Relaxed surfaces of Ag2SiO3 (Aem2)

Miller indices refer to the conventional cell with roughly a = 6.4 Å, b = 10.3 Å, c = 5.0 Å. A slab's termination, or an adsorbate's site, needn't be the most stable one. Unless it was free, the lattice is the bulk crystal's, which may come from another functional.

A (010) slab (8 Ag, 12 O and 4 Si atoms), relaxed in r2SCAN:
24
Lattice="4.9509 0 0 0 6.5201 0 0 0 22.5996" pbc="T T F"
O 3.039 1.627 7.272
Ag 4.781 2.824 7.318
Ag 2.306 3.696 7.318
O 0.563 4.893 7.272
Si 2.746 0.919 8.696
Si 0.27 5.601 8.696
O 1.159 0.466 8.759
O 3.634 6.054 8.759
O 3.019 1.846 9.981
O 0.544 4.674 9.981
Ag 0.369 2.285 10.244
Ag 2.844 4.235 10.244
Ag 2.844 2.285 12.355
Ag 0.369 4.235 12.355
O 0.544 1.846 12.619
O 3.019 4.674 12.619
O 3.634 0.466 13.84
O 1.159 6.054 13.84
Si 0.27 0.919 13.904
Si 2.746 5.601 13.904
O 0.563 1.627 15.327
Ag 2.306 2.824 15.281
Ag 4.781 3.696 15.281
O 3.039 4.893 15.327
